Relaxed point defects in ZrSn2O6 (Pnnm)

Each is one defect in a periodic cell, named by the atoms that it adds and removes. Nearby atoms may have rearranged, and its site needn't be the most stable one. Unless it was free, the lattice is the bulk crystal's, which may come from another functional.

O in place of one Zr atom (O73Sn24Zr11, charge +1, atomic moments summing to 0.8 μB), loosely relaxed in r2SCAN:
108
Lattice="0 9.6126 0 0 0 9.6405 14.4183 0 0" pbc="T T T"
Sn 4.791 0.02 0.01
O 1.51 1.51 0.019
O 6.266 1.453 0.004
O 3.37 3.359 0.011
O 8.144 3.358 0.012
Sn 4.84 4.801 0.021
Sn 9.592 4.818 0.018
Zr 14.39 4.841 0.005
O 6.282 6.267 0.011
O 11.079 6.271 0.001
O 8.151 8.169 0.003
Sn 9.645 9.587 0.003
O 8.71 0.915 1.601
O 3.848 0.951 1.604
O 13.405 1.044 1.589
Zr 7.214 2.388 1.618
Sn 11.996 2.4 1.609
O 0.935 3.852 1.576
O 5.723 3.884 1.639
O 10.561 3.876 1.594
O 3.871 5.749 1.596
O 8.712 5.742 1.632
O 13.467 5.739 1.625
Sn 2.433 7.215 1.615
Zr 7.216 7.235 1.619
Sn 11.981 7.186 1.639
O 1.053 8.597 1.601
O 5.711 8.704 1.61
O 10.551 8.66 1.617
Sn 2.463 2.469 1.653
Zr 0.012 0.008 2.845
Sn 4.78 0.008 3.225
Sn 9.637 0.001 3.221
O 6.264 1.441 3.225
O 1.505 1.512 3.203
O 11.015 1.505 3.224
O 8.164 3.334 3.221
O 3.361 3.385 3.247
O 12.885 3.384 3.24
Zr 0.009 4.797 3.22
Sn 9.638 4.772 3.226
Sn 4.793 4.856 3.227
O 1.541 6.222 3.236
O 11.07 6.247 3.231
O 6.263 6.288 3.217
O 3.414 8.108 3.235
O 12.932 8.12 3.199
O 8.147 8.184 3.229
O 13.461 0.969 4.708
O 0.97 8.651 4.709
O 3.844 0.947 4.829
O 8.723 0.926 4.847
Sn 2.412 2.411 4.817
Zr 7.216 2.39 4.827
Sn 11.989 2.391 4.812
O 0.946 3.853 4.845
O 5.732 3.891 4.808
O 8.69 5.732 4.803
O 13.486 5.748 4.843
Sn 2.429 7.217 4.814
Zr 7.2 7.232 4.827
Sn 12.019 7.206 4.802
O 10.577 8.673 4.82
O 10.552 3.858 4.863
O 3.878 5.765 4.868
O 5.689 8.697 4.856
Zr 0.01 0.01 6.095
Sn 4.766 0.036 6.441
O 1.474 1.474 6.449
O 6.249 1.467 6.437
O 3.359 3.353 6.408
O 8.14 3.36 6.435
Zr 0.005 4.794 6.433
Sn 4.843 4.791 6.423
Sn 9.583 4.831 6.417
O 6.286 6.259 6.436
O 11.063 6.272 6.392
O 12.953 8.147 6.419
O 8.158 8.158 6.432
Sn 9.644 9.584 6.43
O 11.154 1.403 6.469
O 12.976 3.225 6.483
O 1.459 6.361 6.483
O 3.247 8.222 6.478
O 8.726 0.916 8.029
Zr 7.228 2.385 8.042
Sn 2.457 2.469 8.011
O 5.734 3.866 8.042
O 10.507 3.922 8.026
O 3.924 5.705 8.03
O 13.444 5.726 8.003
O 8.703 5.761 8.044
Zr 7.199 7.235 8.04
Sn 11.974 7.173 7.987
O 5.694 8.706 8.03
O 10.561 8.651 8.03
O 13.598 0.72 8.128
O 3.829 0.958 8.063
Sn 11.889 2.474 8.062
O 0.952 3.852 8.056
Sn 2.524 7.131 8.066
O 0.712 8.8 8.131
O 14.278 9.482 8.925
O 11.042 1.479 9.616
O 12.895 3.351 9.596
O 1.518 6.266 9.604
O 12.893 7.988 9.62
O 3.376 8.137 9.614

O in place of one Sn atom (O73Sn23Zr12, charge -2), loosely relaxed in r2SCAN:
108
Lattice="0 9.6126 0 0 0 9.6405 14.4183 0 0" pbc="T T T"
O 1.428 1.538 0.027
O 11.075 1.456 0.002
O 8.173 3.356 0.017
Sn 9.595 4.806 0.006
Zr 14.416 4.834 0.015
O 11.091 6.253 0.002
O 12.942 8.113 0.004
Sn 9.618 9.593 0.003
O 8.714 0.904 1.613
O 13.452 0.94 1.602
Zr 7.118 2.327 1.566
Sn 2.446 2.43 1.645
Sn 11.989 2.398 1.605
O 0.96 3.883 1.582
O 5.65 3.875 1.613
O 10.597 3.881 1.604
O 8.731 5.742 1.612
O 3.873 5.823 1.576
O 13.491 5.753 1.624
Sn 11.993 7.187 1.612
Sn 2.445 7.289 1.6
Zr 7.133 7.28 1.596
O 0.964 8.71 1.596
O 10.598 8.687 1.601
O 3.858 1.116 1.845
O 5.774 8.6 1.815
Sn 4.804 0.042 3.173
Zr 14.413 0.031 3.214
O 11.07 1.458 3.207
O 12.955 3.3 3.214
O 8.163 3.35 3.207
Zr 0.046 4.773 3.221
Sn 4.788 4.84 3.216
Sn 9.605 4.794 3.199
O 6.317 6.183 3.235
O 1.489 6.305 3.18
O 11.082 6.258 3.214
O 8.233 8.105 3.233
O 12.945 8.123 3.207
O 3.313 8.184 3.207
Sn 9.628 9.587 3.212
O 6.316 1.455 3.272
O 1.412 1.56 3.271
O 3.247 3.488 3.272
O 8.73 0.915 4.826
O 13.444 0.935 4.826
Zr 7.244 2.437 4.822
Sn 11.978 2.385 4.815
O 5.673 3.856 4.816
O 10.58 3.868 4.813
O 8.739 5.718 4.82
O 13.475 5.746 4.791
O 3.856 5.762 4.834
Sn 2.416 7.228 4.784
Zr 7.221 7.201 4.808
Sn 12 7.19 4.809
O 0.929 8.679 4.812
O 5.719 8.664 4.779
O 10.616 8.696 4.816
O 3.851 0.929 4.872
Sn 2.448 2.418 4.851
O 0.948 3.875 4.868
Zr 14.406 0.001 6.417
O 1.455 1.517 6.45
O 6.231 1.49 6.414
O 11.075 1.453 6.429
O 8.181 3.346 6.436
O 12.921 3.315 6.426
Sn 4.813 4.814 6.427
Sn 9.621 4.79 6.433
Zr 14.369 4.82 6.42
O 6.322 6.187 6.393
O 11.103 6.244 6.419
O 1.449 6.301 6.382
O 3.322 8.148 6.369
O 8.241 8.102 6.39
O 12.941 8.108 6.427
Sn 4.857 9.566 6.403
Sn 9.639 9.582 6.424
O 3.372 3.305 6.489
O 5.819 8.6 7.798
Sn 2.401 7.221 7.943
O 3.588 0.672 8.031
O 8.726 0.901 8.022
O 13.458 0.949 8.027
Sn 11.98 2.392 8.037
O 0.931 3.911 8.03
O 5.695 3.882 8.036
O 10.587 3.874 8.043
O 8.745 5.738 8.022
O 3.844 5.764 8.016
Sn 11.985 7.191 8.035
Zr 7.171 7.255 8.032
O 0.923 8.672 8.024
O 10.598 8.684 8.04
Zr 7.17 2.347 8.084
Sn 2.352 2.449 8.073
O 13.48 5.773 8.05
O 3.874 0.099 9.33
O 3.339 8.283 9.476
Zr 14.399 0.015 9.632
O 6.329 1.514 9.624
O 12.954 3.322 9.638
O 3.321 3.37 9.629
Sn 4.794 4.824 9.63
O 6.277 6.229 9.626
O 1.543 6.357 9.625
O 8.193 8.137 9.635

O in place of one Sn atom (O73Sn23Zr12, charge -4), loosely relaxed in r2SCAN:
108
Lattice="0 9.6126 0 0 0 9.6405 14.4183 0 0" pbc="T T T"
Zr 0.023 0.013 0
O 11.057 1.46 0.016
O 12.919 3.306 0.013
O 3.266 3.444 0.002
Zr 0.041 4.78 0.001
Sn 4.788 4.825 0.005
Sn 9.586 4.791 0.025
O 11.066 6.257 0.025
O 12.932 8.111 0.004
Sn 9.643 9.573 0.03
O 6.236 1.639 0.126
O 8.366 8.009 0.081
O 8.713 0.891 1.631
O 13.427 0.939 1.602
Sn 2.436 2.414 1.607
Zr 7.178 2.393 1.615
Sn 11.976 2.395 1.62
O 0.91 3.842 1.627
O 5.695 3.916 1.639
O 10.575 3.874 1.633
O 8.699 5.691 1.643
O 13.452 5.73 1.604
O 3.868 5.776 1.616
Sn 12.004 7.188 1.618
Sn 2.46 7.287 1.564
Zr 7.151 7.272 1.605
O 0.883 8.678 1.628
O 10.638 8.709 1.643
O 3.775 1.021 1.709
O 5.838 8.613 1.861
Sn 4.758 0.067 3.109
Zr 14.393 0.028 3.216
O 11.052 1.469 3.233
O 1.376 1.558 3.241
O 12.918 3.318 3.231
O 3.25 3.47 3.232
Sn 4.777 4.843 3.225
Sn 9.598 4.815 3.241
Zr 14.416 4.823 3.208
O 1.474 6.302 3.183
O 11.071 6.263 3.23
O 12.928 8.106 3.232
O 3.286 8.186 3.221
Sn 9.627 9.584 3.235
O 6.286 1.491 3.271
O 8.185 3.357 3.275
O 6.313 6.195 3.26
O 8.244 8.094 3.27
O 3.799 1.012 4.745
O 8.726 0.917 4.84
O 13.404 0.93 4.832
Sn 11.972 2.405 4.838
Sn 2.383 2.466 4.809
O 0.902 3.895 4.826
O 5.662 3.854 4.826
O 10.559 3.88 4.85
O 3.876 5.807 4.831
O 13.458 5.753 4.826
Sn 2.389 7.231 4.798
Sn 11.984 7.188 4.842
Zr 7.129 7.26 4.828
O 0.882 8.665 4.812
O 5.638 8.715 4.794
O 10.603 8.698 4.848
Zr 7.223 2.428 4.857
O 8.709 5.741 4.853
Zr 14.404 0.018 6.43
Sn 4.661 0.106 6.361
O 6.272 1.405 6.385
O 1.417 1.53 6.394
O 11.05 1.473 6.444
O 12.924 3.317 6.437
O 3.264 3.453 6.392
Zr 0.003 4.827 6.444
Sn 4.799 4.825 6.433
O 6.344 6.162 6.401
O 11.06 6.248 6.44
O 1.477 6.306 6.444
O 8.188 8.147 6.41
O 12.93 8.101 6.443
O 3.226 8.218 6.368
O 8.132 3.324 6.492
Sn 9.566 4.78 6.46
Sn 9.623 9.597 6.451
O 5.462 8.35 7.648
O 3.855 1.059 7.872
O 13.43 0.939 8.039
Sn 2.458 2.411 8.028
Sn 11.977 2.398 8.049
O 0.921 3.842 8.016
O 5.668 3.848 8.036
O 3.865 5.759 8.018
Sn 11.985 7.173 8.047
O 0.889 8.675 8.021
O 10.604 8.684 8.04
O 8.745 0.915 8.071
Zr 7.061 2.224 8.13
O 10.581 3.887 8.053
O 13.447 5.726 8.051
O 8.734 5.753 8.056
Sn 2.469 7.284 8.055
Zr 7.196 7.264 8.062
O 6.398 9.07 8.534
O 1.429 1.535 9.626
O 8.18 3.33 9.632
O 6.285 6.227 9.636
O 1.44 6.265 9.634
O 3.272 8.162 9.63

O in place of one Sn atom (O73Sn23Zr12, charge -1, atomic moments summing to 0.9 μB), loosely relaxed in r2SCAN:
108
Lattice="0 9.6126 0 0 0 9.6405 14.4183 0 0" pbc="T T T"
O 1.446 1.529 0.018
O 11.08 1.456 0
O 12.953 3.331 0
O 8.171 3.359 0.004
Sn 9.602 4.804 0.004
Zr 14.389 4.848 0.017
O 11.091 6.253 0.002
O 1.56 6.389 -0.001
O 12.939 8.117 0.006
Sn 9.619 9.599 0
O 8.711 0.907 1.61
O 13.464 0.946 1.6
Zr 7.139 2.343 1.559
Sn 2.416 2.447 1.637
Sn 11.985 2.394 1.605
O 0.96 3.903 1.585
O 5.658 3.884 1.61
O 10.591 3.876 1.603
O 8.726 5.738 1.609
O 3.866 5.819 1.585
O 13.493 5.766 1.631
Sn 11.985 7.193 1.613
Zr 7.143 7.282 1.592
O 0.969 8.701 1.606
O 10.59 8.688 1.599
O 3.761 1.005 1.747
Sn 2.417 7.254 1.654
O 5.759 8.605 1.77
Sn 4.811 0.026 3.149
Zr 14.405 0.028 3.218
O 6.265 1.48 3.247
O 11.075 1.452 3.209
O 12.95 3.297 3.214
O 8.158 3.353 3.21
Zr 0.015 4.77 3.232
Sn 4.798 4.836 3.217
Sn 9.611 4.792 3.197
O 6.311 6.196 3.229
O 1.479 6.291 3.213
O 11.08 6.259 3.213
O 8.223 8.113 3.224
O 12.938 8.13 3.212
O 3.324 8.171 3.219
Sn 9.628 9.591 3.21
O 1.428 1.556 3.263
O 3.299 3.42 3.253
O 3.849 0.916 4.839
O 8.715 0.914 4.82
O 13.46 0.949 4.832
Zr 7.239 2.438 4.814
Sn 11.976 2.383 4.819
O 5.679 3.869 4.821
O 10.578 3.865 4.812
O 3.845 5.749 4.834
O 8.74 5.716 4.821
O 13.469 5.747 4.799
Sn 2.415 7.23 4.798
Zr 7.237 7.192 4.801
Sn 11.989 7.193 4.812
O 0.936 8.685 4.815
O 5.728 8.661 4.759
O 10.601 8.694 4.819
Sn 2.446 2.413 4.856
O 0.957 3.869 4.868
O 6.212 1.49 6.41
O 11.073 1.453 6.429
O 8.168 3.347 6.427
O 12.924 3.314 6.43
Sn 4.814 4.821 6.429
Sn 9.626 4.781 6.431
Zr 14.361 4.819 6.419
O 6.309 6.209 6.395
O 11.097 6.247 6.422
O 1.453 6.3 6.385
O 8.218 8.119 6.395
O 12.936 8.115 6.427
O 3.323 8.163 6.386
Sn 4.869 9.558 6.364
Sn 9.632 9.591 6.423
Zr 14.4 9.61 6.422
O 1.506 1.488 6.478
O 3.385 3.293 6.495
O 5.792 8.613 7.815
Sn 2.389 7.216 7.943
O 8.718 0.907 8.022
O 13.468 0.953 8.033
Sn 11.981 2.391 8.037
O 0.934 3.932 8.04
O 5.694 3.895 8.037
O 10.586 3.873 8.042
O 8.739 5.735 8.018
O 3.845 5.781 8.026
O 13.485 5.786 8.047
Zr 7.192 7.244 8.031
Sn 11.977 7.197 8.035
O 0.924 8.663 8.026
O 10.587 8.686 8.036
O 3.66 0.661 8.129
Zr 7.166 2.351 8.078
Sn 2.346 2.477 8.08
O 4.104 9.581 9.29
O 3.296 8.386 9.499
Zr 14.396 0.005 9.636
O 6.309 1.534 9.627
O 3.327 3.371 9.637
Sn 4.799 4.829 9.635
O 6.268 6.247 9.62
O 8.19 8.141 9.628

O in place of one Sn atom (O73Sn23Zr12, charge -3, atomic moments summing to 0.9 μB), loosely relaxed in r2SCAN:
108
Lattice="0 9.6126 0 0 0 9.6405 14.4183 0 0" pbc="T T T"
Zr 0.022 0.01 0.001
O 11.048 1.458 0.016
O 12.918 3.301 0.016
Zr 0.031 4.784 0.002
Sn 4.764 4.836 0.009
Sn 9.63 4.761 0.047
O 11.059 6.257 0.022
O 12.925 8.116 0.009
Sn 9.636 9.572 0.036
O 6.274 1.62 0.097
O 8.338 7.998 0.068
O 8.702 0.882 1.635
O 13.427 0.927 1.601
Sn 2.434 2.412 1.605
Zr 7.171 2.393 1.615
Sn 11.986 2.383 1.625
O 0.914 3.848 1.622
O 5.701 3.926 1.627
O 8.707 5.681 1.638
O 13.444 5.734 1.604
O 3.873 5.78 1.623
Sn 11.997 7.19 1.619
Sn 2.465 7.292 1.554
Zr 7.167 7.254 1.639
O 0.898 8.681 1.623
O 10.615 8.698 1.646
O 3.779 1.021 1.686
O 10.584 3.861 1.651
O 5.858 8.621 1.828
Sn 4.754 0.067 3.08
Zr 14.399 0.021 3.214
O 11.052 1.461 3.237
O 1.365 1.564 3.232
O 12.927 3.309 3.231
O 3.251 3.471 3.226
Sn 4.778 4.835 3.227
Sn 9.598 4.812 3.246
Zr 14.414 4.832 3.204
O 1.48 6.311 3.181
O 11.062 6.266 3.232
O 12.92 8.109 3.233
O 3.308 8.177 3.216
Sn 9.625 9.587 3.243
O 6.28 1.487 3.268
O 8.184 3.353 3.276
O 6.305 6.21 3.283
O 8.232 8.097 3.288
O 3.78 1.022 4.698
O 8.707 0.905 4.85
O 13.407 0.921 4.832
Sn 11.983 2.395 4.836
Sn 2.367 2.475 4.797
O 0.9 3.906 4.826
O 5.673 3.868 4.835
O 10.573 3.873 4.837
O 3.88 5.807 4.831
O 13.45 5.757 4.824
Sn 2.397 7.232 4.798
Sn 11.978 7.19 4.841
Zr 7.137 7.265 4.844
O 0.9 8.668 4.814
O 5.636 8.732 4.83
Zr 7.218 2.426 4.852
O 8.705 5.742 4.868
O 10.583 8.688 4.859
Sn 4.601 0.165 6.32
Zr 14.403 0.014 6.428
O 6.25 1.424 6.398
O 1.418 1.529 6.386
O 11.042 1.474 6.449
O 12.922 3.314 6.438
O 3.272 3.437 6.387
Sn 4.782 4.826 6.431
Sn 9.606 4.759 6.439
Zr 14.41 4.834 6.442
O 6.331 6.19 6.442
O 1.478 6.311 6.44
O 11.057 6.252 6.449
O 12.922 8.104 6.443
O 3.264 8.202 6.379
O 8.151 3.33 6.479
O 8.16 8.146 6.467
Sn 9.616 9.599 6.458
O 5.497 8.406 7.719
O 3.841 1.046 7.881
O 13.434 0.935 8.038
Sn 2.445 2.41 8.02
O 0.921 3.847 8.013
O 5.675 3.882 8.043
O 13.443 5.732 8.049
O 3.864 5.77 8.014
O 0.89 8.673 8.02
O 10.586 8.678 8.046
O 8.693 0.881 8.078
Zr 7.08 2.298 8.114
Sn 11.987 2.39 8.052
O 10.585 3.878 8.053
O 8.746 5.705 8.058
Zr 7.293 7.123 8.086
Sn 11.989 7.182 8.053
Sn 2.441 7.275 8.058
O 6.4 9.136 8.418
O 1.423 1.542 9.622
O 8.187 3.341 9.637
O 3.263 3.44 9.634
O 1.434 6.264 9.638
O 6.274 6.252 9.632
O 3.304 8.132 9.612

O in place of one Sn atom (O73Sn23Zr12, charge +1, atomic moments summing to 0.9 μB), loosely relaxed in r2SCAN:
108
Lattice="0 9.6126 0 0 0 9.6405 14.4183 0 0" pbc="T T T"
Sn 9.62 0.011 0.007
O 6.333 1.491 0.048
O 11.094 1.452 0.003
O 3.341 3.379 0.004
O 8.18 3.376 0.001
Sn 9.687 4.728 0.015
O 6.291 6.246 0.026
O 8.111 8.184 0.003
O 8.72 0.921 1.629
O 13.496 0.933 1.596
Zr 7.193 2.388 1.574
Sn 12.021 2.372 1.606
Sn 2.376 2.501 1.585
O 10.602 3.842 1.633
O 0.932 3.931 1.596
O 5.705 3.916 1.618
O 8.762 5.699 1.617
O 3.868 5.796 1.591
O 13.474 5.791 1.591
Zr 7.336 7.146 1.617
Sn 2.421 7.214 1.644
Sn 11.977 7.205 1.602
O 1.018 8.692 1.576
O 10.534 8.653 1.603
O 3.732 0.903 1.69
O 5.673 8.481 1.835
O 11.102 1.434 3.214
O 1.501 1.501 3.179
O 6.256 1.472 3.224
O 12.939 3.312 3.211
O 3.32 3.403 3.2
O 8.171 3.364 3.242
Sn 4.79 4.838 3.211
Sn 9.657 4.767 3.238
Zr 14.37 4.837 3.212
O 1.486 6.309 3.214
O 6.253 6.313 3.212
O 11.076 6.257 3.219
O 8.185 8.144 3.243
O 12.922 8.132 3.21
O 3.347 8.197 3.194
Zr -0.001 9.597 3.203
Sn 9.641 9.606 3.225
Sn 4.804 0.055 3.263
O 8.713 0.921 4.826
O 13.497 0.944 4.796
O 3.814 0.993 4.795
Zr 7.251 2.438 4.842
Sn 12.007 2.369 4.819
Sn 2.392 2.464 4.806
O 10.585 3.848 4.831
O 0.916 3.885 4.79
O 5.72 3.91 4.815
O 8.703 5.74 4.839
O 3.877 5.786 4.807
O 13.455 5.763 4.826
Sn 2.427 7.233 4.797
Zr 7.218 7.248 4.846
Sn 11.979 7.203 4.829
O 0.959 8.678 4.806
O 10.537 8.657 4.841
O 5.679 8.71 4.882
Zr 0.008 0.007 6.412
Sn 9.618 0 6.444
Sn 4.705 0.108 6.406
O 6.282 1.418 6.424
O 11.091 1.437 6.428
O 1.442 1.54 6.402
O 12.938 3.3 6.426
O 3.324 3.397 6.401
O 8.151 3.359 6.449
Sn 4.792 4.828 6.417
Sn 9.642 4.76 6.425
Zr 14.395 4.789 6.414
O 1.473 6.281 6.363
O 11.064 6.255 6.435
O 12.92 8.141 6.427
O 3.332 8.173 6.394
O 6.26 6.29 6.454
O 8.089 8.199 6.494
O 3.842 1.048 7.921
Sn 2.39 7.178 7.929
O 8.716 0.935 8.045
O 13.49 0.941 8.026
Sn 2.409 2.446 8.024
Sn 12.009 2.372 8.033
O 0.959 3.915 8.042
O 5.713 3.911 8.026
O 10.593 3.855 8.026
O 3.848 5.748 8.016
O 13.486 5.782 8.019
Sn 11.984 7.207 8.033
O 0.994 8.682 8.022
O 10.531 8.655 8.048
Zr 7.136 2.346 8.104
O 8.742 5.717 8.055
Zr 7.284 7.093 8.066
O 5.425 8.55 8.139
O 4.657 8.995 9.213
O 3.582 8.114 9.463
Zr 0.013 0.005 9.619
O 1.467 1.532 9.634
O 12.948 3.333 9.635
Sn 4.793 4.823 9.633
Zr 14.392 4.843 9.628
O 11.077 6.247 9.638
O 1.56 6.386 9.628
O 12.93 8.134 9.639

Zr in place of one O atom (O71Sn24Zr13, charge +2), loosely relaxed in r2SCAN:
108
Lattice="0 9.6126 0 0 0 9.6405 14.4183 0 0" pbc="T T T"
Sn 4.746 0.036 0
O 1.536 1.479 0.001
O 6.241 1.458 -0.001
O 3.318 3.403 0.002
O 8.067 3.392 0
O 13.076 3.378 0.009
Zr 0.177 4.788 0.002
Sn 4.72 4.896 0.002
O 1.575 6.307 0.004
O 6.231 6.291 0
O 11.009 6.43 -0.001
O 8.214 8.01 0
O 3.326 8.206 0.001
O 12.832 8.185 -0.001
Sn 10.037 8.939 0
Zr 0.067 9.597 -0.001
O 10.406 3.736 1.43
O 13.525 0.919 1.591
O 3.911 1.008 1.619
Sn 2.445 2.429 1.622
Sn 12.156 2.421 1.591
O 5.652 3.945 1.597
O 13.556 5.736 1.56
O 3.866 5.813 1.629
Sn 2.433 7.254 1.623
Zr 7.137 7.251 1.63
O 0.935 8.635 1.615
O 5.702 8.741 1.599
O 8.743 1.186 1.662
Zr 6.968 2.415 1.677
O 0.983 3.852 1.655
O 8.693 5.781 1.676
Sn 12.121 7.124 1.672
O 10.533 8.377 1.894
Sn 4.767 0.017 3.234
Sn 9.632 0.021 3.224
O 11.125 1.433 3.175
O 1.513 1.479 3.209
O 3.36 3.37 3.226
O 8.056 3.427 3.169
O 12.902 3.356 3.223
Zr 0.033 4.83 3.235
Sn 9.617 4.756 3.211
Sn 4.766 4.865 3.232
O 11.2 6.05 3.216
O 1.505 6.305 3.219
O 6.268 6.284 3.235
O 3.341 8.181 3.216
O 8.074 8.278 3.195
Zr 0.023 9.61 3.23
O 6.237 1.465 3.282
O 12.974 8.082 3.262
O 3.843 0.949 4.82
O 8.75 0.997 4.817
O 13.493 0.96 4.819
Sn 2.429 2.425 4.821
Sn 11.988 2.368 4.826
Zr 7.258 2.489 4.819
O 10.443 3.733 4.82
O 0.946 3.849 4.823
O 5.707 3.922 4.821
O 3.849 5.79 4.82
O 8.756 5.765 4.819
O 13.514 5.752 4.822
Sn 11.97 7.149 4.82
Sn 2.417 7.244 4.823
Zr 7.241 7.253 4.819
O 10.508 8.609 4.816
O 0.976 8.689 4.819
O 5.689 8.685 4.821
Sn 4.764 0.016 6.406
Sn 9.63 0.015 6.41
O 1.515 1.478 6.432
O 6.236 1.463 6.355
O 12.895 3.348 6.439
O 3.36 3.37 6.417
Zr 0.023 4.822 6.411
Sn 9.614 4.759 6.43
Sn 4.764 4.866 6.409
O 11.199 6.054 6.421
O 1.502 6.301 6.424
O 6.265 6.286 6.403
O 12.974 8.083 6.377
O 3.34 8.181 6.428
O 8.073 8.278 6.445
Zr 0.024 9.61 6.411
O 11.12 1.42 6.452
O 8.052 3.428 6.471
O 10.534 8.379 7.746
O 13.538 0.918 8.047
O 3.911 1.01 8.022
O 8.741 1.187 7.974
Sn 2.444 2.429 8.021
Zr 6.96 2.417 7.96
O 0.983 3.852 7.99
O 5.649 3.947 8.045
O 3.865 5.812 8.014
O 8.687 5.791 7.96
Sn 12.121 7.124 7.967
Sn 2.429 7.251 8.021
Zr 7.134 7.251 8.01
O 0.934 8.633 8.027
O 5.701 8.743 8.042
Sn 12.141 2.396 8.068
O 13.556 5.737 8.086
O 10.391 3.754 8.204
Zr 9.631 2.016 9.631
Sn 9.517 5.057 9.636

Zr in place of one O atom (O71Sn24Zr13, charge +4), loosely relaxed in r2SCAN:
108
Lattice="0 9.6126 0 0 0 9.6405 14.4183 0 0" pbc="T T T"
O 1.537 1.481 0.002
O 8.145 8.128 0.013
O 11.187 6.118 0.213
O 12.816 3.366 0.309
O 8.82 1.004 1.545
Zr 11.818 1.757 1.54
O 10.799 9.072 1.515
O 13.458 0.736 1.567
O 3.906 0.955 1.589
Sn 2.499 2.403 1.595
Zr 7.103 2.358 1.578
O 10.341 3.671 1.578
O 0.957 3.793 1.605
O 5.64 3.828 1.591
O 8.661 5.709 1.592
O 3.91 5.774 1.589
O 13.616 5.864 1.622
Sn 2.489 7.222 1.596
Zr 7.101 7.18 1.579
Sn 12.144 7.551 1.579
O 0.947 8.576 1.609
O 5.637 8.627 1.582
Sn 12.031 4.688 1.653
O 12.792 3.329 3.027
O 11.165 6.113 2.986
O 8.148 8.127 3.122
O 6.281 1.361 3.182
O 1.53 1.479 3.184
O 8.044 3.305 3.198
O 3.257 3.416 3.224
Sn 4.775 4.808 3.213
Sn 9.392 4.766 3.245
O 6.29 6.206 3.214
O 1.558 6.252 3.21
O 3.3 8.175 3.224
Sn 4.769 9.59 3.202
Sn 9.526 9.59 3.223
O 11.034 1.387 3.336
Zr 0.291 4.725 3.29
O 12.939 8.156 3.288
Zr 0.154 9.581 3.253
O 13.515 1.014 4.744
O 10.528 3.871 4.749
O 13.453 5.641 4.71
O 10.492 8.504 4.731
O 3.878 0.934 4.798
O 8.659 0.859 4.822
Zr 7.143 2.345 4.819
Sn 2.45 2.372 4.837
Sn 11.987 2.414 4.843
O 5.674 3.839 4.799
O 3.867 5.756 4.811
O 8.723 5.768 4.841
Sn 12.011 7.121 4.801
Sn 2.425 7.206 4.845
Zr 7.173 7.224 4.806
O 0.93 8.631 4.849
O 5.694 8.668 4.804
O 0.892 3.752 4.908
Zr 14.337 0.05 6.413
O 11.076 1.331 6.352
O 1.513 1.422 6.415
O 6.229 1.415 6.414
O 3.345 3.337 6.411
O 8.129 3.331 6.393
Sn 9.625 4.749 6.415
Sn 4.78 4.804 6.405
Zr 14.278 4.786 6.437
O 1.442 6.229 6.409
O 6.27 6.236 6.39
O 11.139 6.154 6.413
O 3.346 8.132 6.413
O 8.127 8.138 6.414
O 12.919 8.068 6.401
Sn 9.639 9.502 6.371
Sn 4.763 9.598 6.412
O 12.798 3.282 6.529
O 8.713 0.915 7.937
O 0.944 8.612 7.945
O 3.873 0.937 8.02
Sn 2.451 2.38 7.991
Zr 7.15 2.377 7.987
O 0.919 3.778 7.954
O 5.681 3.851 8.01
O 3.873 5.752 8.01
O 8.718 5.785 7.977
Sn 12.02 7.12 8.014
Sn 2.427 7.185 7.981
Zr 7.149 7.207 7.99
O 10.54 8.556 8.035
O 5.68 8.658 8.016
O 13.536 0.947 8.089
Sn 11.777 2.195 8.118
O 10.495 3.874 8.082
O 13.473 5.67 8.139
O 12.975 8.138 9.521
Sn 9.519 9.589 9.526
O 6.286 1.364 9.607
O 8.036 3.333 9.615
O 3.277 3.401 9.607
Zr 0.253 4.718 9.566
Sn 4.775 4.802 9.608
Sn 9.409 4.791 9.576
O 1.548 6.248 9.633
O 6.286 6.198 9.596
O 3.279 8.184 9.6
Zr 0.198 9.553 9.561
Sn 4.765 9.596 9.61
